Relaxed structures: Ag(111) on Mo2N(101) (anti-anatase structure)

The metal film is strained to fit the substrate, and the learned potential PET-MAD placed it. DFT then relaxed the substrate's upper half and the film's two nearest planes, with the rest of the film rigid.

The substrate's slab alone (36 Mo and 18 N atoms), relaxed in r2SCAN+rVV10:
54
Lattice="-3.1461 3.8392 0 -8.5987 -7.6785 0 0 0 30.5333" pbc="T T F"
N -8.086 -5.582 5.5
N -6.268 -1.743 5.5
N -4.451 2.097 5.5
Mo -7.178 -3.659 5.693
Mo -5.361 0.18 5.693
Mo -0.397 0.18 5.693
N -8.862 -2.866 6.407
N -3.898 -2.866 6.407
N -2.081 0.973 6.407
Mo -9.726 -4.809 6.519
Mo -7.908 -0.969 6.519
Mo -2.945 -0.969 6.519
Mo -7.304 -5.95 7.386
Mo -5.486 -2.111 7.386
Mo -3.668 1.728 7.386
Mo -7.795 -3.372 8.244
Mo -5.978 0.467 8.244
Mo -1.014 0.467 8.244
Mo -10.235 -4.564 9.161
Mo -5.272 -4.564 9.161
N -9.44 -2.593 9.241
N -4.477 -2.593 9.241
Mo -3.454 -0.725 9.161
N -2.659 1.246 9.241
Mo -7.953 -5.634 10.222
N -6.956 -3.756 10.17
Mo -6.135 -1.795 10.222
N -5.139 0.083 10.17
N -0.175 0.083 10.17
Mo -4.318 2.044 10.222
Mo -1.845 0.919 11.139
Mo -8.633 -2.955 11.188
Mo -3.659 -2.954 11.181
Mo -10.892 -4.245 12.004
Mo -5.89 -4.247 12.019
Mo -4.085 -0.419 11.973
Mo -8.552 -5.349 12.9
Mo -1.816 -1.476 12.9
N -5.771 0.335 12.933
N -0.871 0.387 12.886
N -7.607 -3.502 12.951
Mo -6.681 -1.541 12.953
Mo -2.465 1.222 13.914
Mo -9.137 -2.831 14.116
Mo -4.113 -2.776 14.103
Mo -8.523 -7.605 14.621
Mo -6.468 -3.94 14.638
Mo -4.636 -0.097 14.651
Mo -9.45 -5.182 15.439
Mo -7.034 -1.49 15.431
Mo -1.849 -1.558 15.484
N -8.915 -1.544 15.717
N -3.846 -1.52 15.692
N -2.836 2.313 15.798

The substrate's slab alone (36 Mo and 18 N atoms), relaxed in r2SCAN+rVV10:
54
Lattice="-3.1461 3.8392 0 -8.5987 -7.6785 0 0 0 30.5333" pbc="T T F"
N -8.086 -5.582 5.5
N -6.268 -1.743 5.5
N -4.451 2.097 5.5
Mo -7.178 -3.659 5.693
Mo -5.361 0.18 5.693
Mo -0.397 0.18 5.693
N -8.862 -2.866 6.407
N -3.898 -2.866 6.407
N -2.081 0.973 6.407
Mo -9.726 -4.809 6.519
Mo -7.908 -0.969 6.519
Mo -2.945 -0.969 6.519
Mo -7.304 -5.95 7.386
Mo -5.486 -2.111 7.386
Mo -3.668 1.728 7.386
Mo -7.795 -3.372 8.244
Mo -5.978 0.467 8.244
Mo -1.014 0.467 8.244
Mo -10.235 -4.564 9.161
Mo -5.272 -4.564 9.161
N -9.44 -2.593 9.241
N -4.477 -2.593 9.241
Mo -3.454 -0.725 9.161
N -2.659 1.246 9.241
Mo -7.953 -5.634 10.222
N -6.956 -3.756 10.17
Mo -6.135 -1.795 10.222
N -5.139 0.083 10.17
N -0.175 0.083 10.17
Mo -4.318 2.044 10.222
Mo -8.625 -2.932 11.168
Mo -3.662 -2.932 11.168
Mo -1.844 0.907 11.168
Mo -10.864 -4.248 11.986
Mo -5.901 -4.248 11.986
Mo -4.083 -0.409 11.986
Mo -8.544 -5.352 12.933
N -7.612 -3.494 12.926
Mo -6.726 -1.513 12.933
Mo -1.763 -1.513 12.933
N -5.794 0.346 12.926
N -0.831 0.346 12.926
Mo -9.145 -2.753 14.037
Mo -4.181 -2.753 14.037
Mo -2.364 1.086 14.037
Mo -11.511 -3.883 14.635
Mo -6.548 -3.883 14.635
Mo -4.73 -0.044 14.635
Mo -8.942 -5.279 15.43
Mo -7.124 -1.44 15.43
Mo -2.161 -1.44 15.43
N -9.035 -1.527 15.702
N -4.071 -1.527 15.702
N -2.254 2.312 15.702

The strained film alone (32 Ag atoms), relaxed in r2SCAN+rVV10:
32
Lattice="-3.1461 3.8392 0 -8.5987 -7.6785 0 0 0 30.5333" pbc="T T F"
Ag -8.72 -5.397 18
Ag -6.57 -3.477 18
Ag -9.218 -2.517 18
Ag -4.421 -1.557 18
Ag -7.068 -0.598 18
Ag -2.271 0.362 18
Ag -4.919 1.322 18
Ag -2.769 3.242 18
Ag -7.084 -5.045 20.343
Ag -9.732 -4.085 20.343
Ag -4.935 -3.125 20.343
Ag -7.583 -2.165 20.343
Ag -2.785 -1.206 20.343
Ag -5.433 -0.246 20.343
Ag -0.635 0.714 20.343
Ag -3.283 1.674 20.343
Ag -7.607 -6.604 22.684
Ag -10.255 -5.645 22.684
Ag -5.457 -4.685 22.684
Ag -8.105 -3.725 22.684
Ag -3.308 -2.765 22.684
Ag -5.955 -1.805 22.684
Ag -1.158 -0.846 22.684
Ag -3.806 0.114 22.684
Ag -8.655 -5.325 25.037
Ag -11.303 -4.365 25.037
Ag -6.506 -3.405 25.037
Ag -9.154 -2.445 25.037
Ag -4.356 -1.485 25.037
Ag -7.004 -0.526 25.037
Ag -2.206 0.434 25.037
Ag -4.854 1.394 25.037
